Relaxed structures: In0.3125Al0.6875As/AlAs on In0.3125Al0.6875As(110)

Each layer is strained to the substrate's lattice, and an alloy is one quasirandom cell.

Bulk In0.3125Al0.6875As, strained in its (110) plane (11 Al, 16 As and 5 In atoms), relaxed in r2SCAN+rVV10:
32
Lattice="8.1982 0 0 0 11.594 0 0 0 8.1867" pbc="T T T"
As 2.049 10.056 0.925
In 4.134 0.004 1.031
As 6.134 4.353 1.013
Al 4.126 5.794 1.02
Al 8.166 5.796 1.02
As 6.146 9.943 1.032
In 8.161 11.593 1.034
As 2.058 4.462 1.12
As 0.003 1.63 3.072
Al 2.068 2.977 3.085
Al 6.133 2.97 3.086
As 4.208 7.135 3.071
As 8.09 7.157 3.08
In 2.064 8.62 3.091
Al 6.134 8.62 3.086
As 4.1 1.54 3.169
As 2.051 4.484 5.018
As 6.147 4.375 5.128
Al 4.129 5.796 5.119
Al 8.168 5.798 5.118
As 6.049 10.034 5.105
Al 4.133 11.592 5.113
In 8.165 11.587 5.109
As 2.148 10.146 5.215
As 4.212 1.471 7.065
In 2.074 2.976 7.15
Al 6.13 2.973 7.15
As 0 7.22 7.149
Al 2.064 8.622 7.143
Al 6.134 8.615 7.145
As 8.093 1.562 7.164
As 4.098 7.198 7.161

Bulk AlAs, strained in its (110) plane (AlAs), relaxed in r2SCAN+rVV10:
{"group": "Imm2", "cell": {"a": 3.956, "b": 4.099, "c": 5.797}, "sites": [["Al", "2a", 0, 0, 0.2523], ["As", "2b", 0, 0.5, 0.4977]]}

A superlattice of the two layers (54 Al, 64 As and 10 In atoms), relaxed in r2SCAN:
128
Lattice="8.1982 0 0 0 11.594 0 0 0 32.1974" pbc="T T T"
In 4.118 0.03 1.047
In 8.175 0.028 1.003
As 6.142 4.318 1.033
As 2.055 4.351 1.026
Al 4.114 5.745 1.017
Al 8.182 5.747 1.046
As 2.048 10.061 0.954
As 6.147 9.981 1.073
As 0.001 1.617 3.077
Al 2.068 2.961 3.073
Al 6.132 2.955 3.111
As 4.205 7.097 3.066
As 8.094 7.13 3.09
In 2.066 8.597 3.102
Al 6.131 8.598 3.09
As 4.099 1.531 3.203
As 2.05 4.469 5.01
As 6.148 4.36 5.149
Al 4.128 5.779 5.128
Al 8.168 5.783 5.134
As 6.046 10.004 5.114
Al 4.133 11.57 5.132
In 8.163 11.56 5.108
As 2.149 10.123 5.228
As 4.214 1.449 7.084
In 2.072 2.952 7.143
As 8.092 1.534 7.173
Al 6.132 2.951 7.163
As 0.001 7.204 7.163
As 4.096 7.179 7.171
Al 2.064 8.606 7.159
Al 6.133 8.594 7.155
As 2.049 10.035 9.133
As 6.135 4.334 9.209
Al 4.125 5.771 9.212
Al 8.167 5.775 9.212
As 6.145 9.925 9.225
In 4.132 11.582 9.245
In 8.162 11.577 9.246
As 2.057 4.439 9.304
As 0.003 1.621 11.288
Al 2.066 2.971 11.281
Al 6.134 2.962 11.286
As 4.21 7.1 11.269
As 8.09 7.126 11.273
In 2.065 8.591 11.295
Al 6.134 8.592 11.269
As 4.1 1.538 11.376
As 2.051 4.451 13.236
As 6.15 4.334 13.349
Al 4.131 5.775 13.327
Al 8.167 5.78 13.319
As 6.047 10.034 13.258
Al 4.134 11.589 13.315
In 8.163 11.585 13.333
As 2.149 10.147 13.397
As 4.211 1.376 15.342
In 2.074 2.906 15.348
As 4.098 7.235 15.331
As 0.001 7.267 15.305
Al 6.133 8.666 15.317
Al 6.134 2.912 15.367
Al 2.067 8.674 15.355
As 8.097 1.465 15.474
As 6.142 4.395 17.339
Al 8.184 5.833 17.332
As 6.149 10.122 17.327
As 2.049 10.156 17.336
Al 4.115 11.556 17.346
As 2.053 4.468 17.449
Al 4.111 5.83 17.361
Al 8.182 11.558 17.388
As 0 1.474 19.338
As 4.099 1.474 19.304
Al 2.049 2.903 19.345
Al 6.15 2.902 19.313
As 4.104 7.293 19.341
As 8.193 7.284 19.328
Al 2.048 8.702 19.329
Al 6.15 8.699 19.338
Al 0.001 0.01 21.318
Al 4.098 0.011 21.297
As 2.05 4.374 21.324
As 6.148 4.375 21.296
Al 0 5.797 21.301
Al 4.099 5.799 21.307
As 2.049 10.179 21.306
As 6.149 10.184 21.309
As 0 1.487 23.288
As 4.099 1.483 23.278
Al 2.05 2.906 23.3
Al 6.148 2.907 23.282
As 4.1 7.274 23.286
As 8.197 7.274 23.282
Al 2.05 8.697 23.281
Al 6.148 8.7 23.286
Al 4.1 0.003 25.251
Al 8.197 0.003 25.252
As 2.05 4.381 25.277
As 6.148 4.379 25.265
Al 4.1 5.805 25.271
Al 8.197 5.805 25.27
As 2.049 10.177 25.255
As 6.149 10.174 25.268
As 4.1 1.469 27.233
As 8.197 1.471 27.226
Al 2.05 2.895 27.246
Al 6.148 2.896 27.24
As 0 7.29 27.247
As 4.099 7.291 27.244
Al 2.05 8.709 27.238
Al 6.148 8.709 27.258
As 2.05 4.398 29.205
As 6.147 4.402 29.199
Al 0 5.804 29.218
Al 4.098 5.806 29.213
As 2.048 10.162 29.233
Al 0 11.591 29.201
Al 4.099 11.59 29.216
As 6.149 10.161 29.264
As 4.103 1.56 31.116
As 8.194 1.564 31.086
Al 2.049 2.946 31.189
Al 6.148 2.944 31.178
As 4.099 7.226 31.227
As 8.197 7.218 31.239
Al 2.047 8.636 31.183
Al 6.15 8.637 31.224
